Relaxed crystal structures

CsTaW2N6 (I41/amd), relaxed in r2SCAN:
{"group": "I4_1/amd", "origin": 2, "cell": {"a": 6.126, "c": 25.812}, "sites": [["Cs", "4a", 0, 0.75, 0.125], ["Ta", "4b", 0, 0.25, 0.375], ["W", "8e", 0, 0.25, 0.0408], ["N", "8c", 0, 0, 0], ["N", "16h", 0, 0.0098, 0.6668]]}

NdWN3 (Pna21), relaxed in r2SCAN:
{"group": "Pna2_1", "cell": {"a": 5.618, "b": 5.579, "c": 8.064}, "sites": [["Nd", "4a", 0.0348, 0.9916, 0.255], ["W", "4a", 0.5254, 0.0083, 0.0206], ["N", "4a", 0.4917, 0.0704, 0.2453], ["N", "4a", 0.2767, 0.7186, 0.0331], ["N", "4a", 0.7088, 0.2835, 0.9591]]}

CsTaW2N6 (I41/a), relaxed in r2SCAN:
{"group": "I4_1/a", "origin": 2, "cell": {"a": 14.895, "c": 15.527}, "sites": [["Cs", "16f", 0.366, 0.3606, 0.1149], ["W", "16f", 0.0587, 0.3956, 0.1669], ["Ta", "16f", 0.1717, 0.6112, 0.1305], ["W", "16f", 0.3961, 0.6401, 0.0878], ["N", "16f", 0.1322, 0.3117, 0.1127], ["N", "16f", 0.0953, 0.5076, 0.1344], ["N", "16f", 0.1479, 0.683, 0.2308], ["N", "16f", 0.134, 0.6825, 0.0345], ["N", "16f", 0.2968, 0.5764, 0.1222], ["N", "16f", 0.487, 0.6193, 0.1677]]}

CsVW2N6 (I41/a), relaxed in r2SCAN:
{"group": "I4_1/a", "origin": 2, "cell": {"a": 14.602, "c": 15.101}, "sites": [["Cs", "16f", 0.3683, 0.3626, 0.1217], ["W", "16f", 0.0612, 0.3965, 0.1689], ["V", "16f", 0.1682, 0.6112, 0.132], ["W", "16f", 0.3901, 0.6427, 0.0866], ["N", "16f", 0.1343, 0.313, 0.108], ["N", "16f", 0.0974, 0.5116, 0.139], ["N", "16f", 0.1491, 0.6798, 0.2279], ["N", "16f", 0.1309, 0.6764, 0.039], ["N", "16f", 0.2869, 0.5805, 0.121], ["N", "16f", 0.4807, 0.6183, 0.1698]]}

CsWReSiN6 (I41/a), relaxed in r2SCAN:
{"group": "I4_1/a", "origin": 2, "cell": {"a": 14.676, "c": 14.791}, "sites": [["Cs", "16f", 0.364, 0.3476, 0.1447], ["W", "16f", 0.0726, 0.3919, 0.1697], ["Si", "16f", 0.1649, 0.6051, 0.1289], ["Re", "16f", 0.3849, 0.6482, 0.0889], ["N", "16f", 0.1383, 0.3014, 0.1096], ["N", "16f", 0.1185, 0.5004, 0.134], ["N", "16f", 0.1387, 0.6625, 0.229], ["N", "16f", 0.1267, 0.669, 0.0426], ["N", "16f", 0.2837, 0.5993, 0.1281], ["N", "16f", 0.4763, 0.6202, 0.1694]]}

Ba2TaW3N9 (P63/m), relaxed in r2SCAN:
{"group": "P6_3/m", "cell": {"a": 7.255, "c": 10.914}, "sites": [["Ba", "4f", "1/3", "2/3", 0.0614], ["Ta", "2b", 0, 0, 0], ["W", "6h", 0.3698, 0.257, 0.25], ["N", "6h", 0.4603, 0.0519, 0.25], ["N", "12i", 0.2269, 0.2406, 0.1093]]}

Sr3W5N12 (I4132), relaxed in r2SCAN:
{"group": "I4_132", "cell": {"a": 13.081}, "sites": [["Sr", "12c", 0.125, 0, 0.25], ["Sr", "12d", 0.625, 0, 0.25], ["W", "16e", 0.0051, 0.0051, 0.0051], ["W", "24f", 0.3772, 0, 0.25], ["N", "48i", 0.0374, 0.0406, 0.6465], ["N", "48i", 0.963, 0.9584, 0.3563]]}
